Relaxed structures: I-42d MgGeP2(110) on P-3m1 ZrS2(0001)

2 cells of MgGeP2(110) on 7 of ZrS2(0001), with [1-1-1] along [1-100]; the film is strained by −0.1% and −4.6% in the plane and +2.3% along its normal. The learned potential PET-MAD placed the film on the substrate, for up to three pairs of terminations. DFT then relaxed up to 6 Å on each side of the interface, with the rest of the substrate held and the rest of the film rigid, and the same atoms of each slab alone.

The interface (18 Ge, 18 Mg, 36 P, 56 S and 28 Zr atoms), relaxed in r2SCAN+rVV10:
156
Lattice="0 6.3703 0 -12.8726 -3.1851 0 0 0 53.76" pbc="T T F"
S -11.035 -2.131 6.857
S -9.196 1.054 6.857
S -5.518 1.054 6.857
S -1.84 1.054 6.857
S -7.357 4.239 6.857
S -3.679 4.239 6.857
S -0.001 4.239 6.857
Zr -11.037 -0.012 8.296
Zr -7.359 -0.012 8.296
Zr -3.682 -0.012 8.296
Zr -9.198 3.173 8.296
Zr -5.521 3.173 8.296
Zr -1.843 3.173 8.296
Zr -0.004 6.358 8.296
S -9.195 -1.066 9.73
S -5.517 -1.066 9.73
S -11.034 2.119 9.73
S -7.356 2.119 9.73
S -3.678 2.119 9.73
S 0 2.119 9.73
S -1.839 5.305 9.73
S -11.034 -2.123 12.652
S -9.195 1.062 12.652
S -5.517 1.062 12.652
S -1.839 1.062 12.652
S -7.356 4.247 12.652
S -3.678 4.247 12.652
S 0 4.247 12.652
Zr -11.034 0 14.092
Zr -7.356 0 14.092
Zr -3.678 0 14.092
Zr 0 0 14.092
Zr -9.195 3.185 14.092
Zr -5.517 3.185 14.092
Zr -1.839 3.185 14.092
S -9.195 -1.062 15.533
S -5.517 -1.062 15.533
S -11.034 2.123 15.533
S -7.356 2.123 15.533
S -3.678 2.123 15.533
S 0 2.123 15.533
S -1.839 5.309 15.533
S -11.034 -2.123 18.508
S -9.195 1.062 18.508
S -5.517 1.062 18.508
S -1.839 1.062 18.508
S -7.356 4.247 18.508
S -3.678 4.247 18.508
S 0 4.247 18.508
Zr -11.034 0 19.949
Zr -7.356 0 19.949
Zr -3.678 0 19.949
Zr 0 0 19.949
Zr -9.195 3.185 19.949
Zr -5.517 3.185 19.949
Zr -1.839 3.185 19.949
S -9.195 -1.062 21.39
S -5.517 -1.062 21.39
S -11.034 2.123 21.39
S -7.356 2.123 21.39
S -3.678 2.123 21.39
S 0 2.123 21.39
S -1.839 5.309 21.39
S -11.131 -2.122 24.345
S -9.299 1.074 24.331
S -7.427 4.294 24.335
S -5.536 1.09 24.386
S -1.945 1.103 24.427
S -3.751 4.274 24.414
S -0.098 4.267 24.386
Zr -11.102 0.005 25.779
Zr -0.077 0.023 25.831
Zr -7.433 0.058 25.776
Zr -9.262 3.204 25.763
Zr -5.641 3.227 25.799
Zr -1.906 3.217 25.843
Zr -3.77 0.006 25.881
S -9.265 -1.041 27.216
S -7.459 2.156 27.205
S -5.64 -1.032 27.274
S -11.089 2.127 27.268
S -0.052 2.138 27.265
S -1.907 5.337 27.265
S -3.787 2.182 27.368
P -6.977 2.434 29.967
P -0.654 3.908 30.019
Mg -4.401 2.241 30.147
P -10.107 -1.813 30.305
P -3.63 -0.217 30.301
Mg -11.062 0.568 30.443
Ge -7.846 4.306 30.698
Ge -1.395 5.82 30.751
P -6.824 -0.697 32.204
P -0.391 0.858 32.227
Ge -4.503 -0.897 32.332
Mg -7.693 1.645 32.324
Ge -10.941 -2.492 32.363
Mg -1.321 3.179 32.375
P -10.211 1.705 32.523
P -3.845 3.268 32.462
P -10.228 -1.479 34.329
P -3.809 0.104 34.317
Mg -7.71 -1.6 34.437
Mg -1.294 -0.031 34.455
Ge -10.934 0.697 34.472
Ge -4.505 2.288 34.454
P -6.82 2.423 34.583
P -0.38 4.004 34.586
P -10.044 1.621 36.401
P -3.607 3.214 36.401
Mg -10.95 -2.432 36.546
Mg -4.514 -0.839 36.546
Ge -7.733 1.521 36.529
Ge -1.296 3.113 36.529
P -7.022 -0.65 36.669
P -0.585 0.943 36.669
P -7.022 2.534 38.483
P -0.585 4.126 38.483
Ge -7.734 -1.666 38.621
Ge -1.297 -0.074 38.621
Mg -10.949 0.758 38.606
Mg -4.513 2.35 38.606
P -10.045 -1.562 38.748
P -3.609 0.031 38.748
P -6.826 -0.768 40.557
P -0.389 0.825 40.557
Ge -10.951 -2.461 40.685
Ge -4.514 -0.868 40.685
Mg -7.732 1.55 40.702
Mg -1.296 3.142 40.702
P -10.24 1.739 40.825
P -3.804 3.331 40.825
P -10.257 -1.46 42.666
P -3.82 0.132 42.666
Mg -7.731 -1.634 42.75
Mg -1.295 -0.041 42.75
Ge -10.97 0.718 42.761
Ge -4.533 2.31 42.761
P -6.845 2.404 42.919
P -0.409 3.997 42.919
P -10.047 1.639 44.67
P -3.611 3.231 44.67
Ge -7.735 1.494 44.877
Ge -1.298 3.086 44.877
Mg -10.929 -2.409 44.966
Mg -4.492 -0.817 44.966
P -7.008 -0.683 45.003
P -0.572 0.909 45.003
Ge -8.164 -1.917 46.535
Ge -1.728 -0.324 46.535
Mg -11.109 0.548 46.664
Mg -4.672 2.14 46.664
P -7.216 2.41 46.95
P -0.78 4.003 46.95
P -10.19 -1.68 47.329
P -3.754 -0.088 47.329

The strained slab of I-42d MgGeP2(110) alone (18 Ge, 18 Mg and 36 P atoms), relaxed in r2SCAN+rVV10:
72
Lattice="0 6.3703 0 -12.8726 -3.1851 0 0 0 30.72" pbc="T T F"
P -7.359 2.237 6.633
P -0.923 3.829 6.633
P -10.373 -1.938 7.04
P -3.936 -0.345 7.041
Mg -11.379 0.397 7.294
Mg -4.942 1.989 7.294
Ge -8.118 4.117 7.439
Ge -1.68 5.709 7.439
P -7.107 -0.879 8.964
P -0.671 0.713 8.964
Mg -7.971 1.472 9.039
Mg -1.534 3.064 9.039
Ge -11.214 -2.62 9.091
Ge -4.778 -1.028 9.092
P -10.48 1.583 9.302
P -4.044 3.176 9.302
P -10.506 -1.613 11.067
P -4.069 -0.02 11.067
Mg -7.989 -1.755 11.205
Mg -1.552 -0.162 11.205
Ge -11.205 0.564 11.239
Ge -4.769 2.157 11.239
P -7.085 2.271 11.319
P -0.648 3.863 11.319
P -10.295 1.484 13.155
P -3.859 3.076 13.155
Mg -11.201 -2.569 13.3
Mg -4.765 -0.976 13.3
Ge -7.984 1.383 13.283
Ge -1.547 2.976 13.283
P -7.273 -0.787 13.423
P -0.836 0.805 13.423
P -7.273 2.396 15.236
P -0.836 3.989 15.236
Ge -7.985 -1.803 15.375
Ge -1.548 -0.211 15.375
Mg -11.2 0.62 15.36
Mg -4.764 2.213 15.36
P -10.296 -1.699 15.501
P -3.86 -0.106 15.501
P -7.077 -0.905 17.311
P -0.64 0.688 17.311
Ge -11.202 -2.598 17.439
Ge -4.766 -1.005 17.439
Mg -7.983 1.412 17.456
Mg -1.547 3.005 17.456
P -10.491 1.601 17.579
P -4.055 3.194 17.579
P -10.508 -1.598 19.419
P -4.071 -0.005 19.419
Mg -7.982 -1.771 19.504
Mg -1.546 -0.179 19.504
Ge -11.221 0.58 19.514
Ge -4.784 2.173 19.514
P -7.096 2.267 19.672
P -0.66 3.86 19.672
P -10.298 1.501 21.424
P -3.862 3.094 21.424
Ge -7.986 1.356 21.631
Ge -1.55 2.949 21.631
Mg -11.18 -2.547 21.72
Mg -4.743 -0.954 21.72
P -7.259 -0.821 21.757
P -0.823 0.772 21.757
Ge -8.415 -2.054 23.288
Ge -1.979 -0.462 23.288
Mg -11.36 0.41 23.418
Mg -4.923 2.003 23.418
P -7.467 2.273 23.704
P -1.031 3.865 23.704
P -10.441 -1.817 24.082
P -4.005 -0.225 24.082
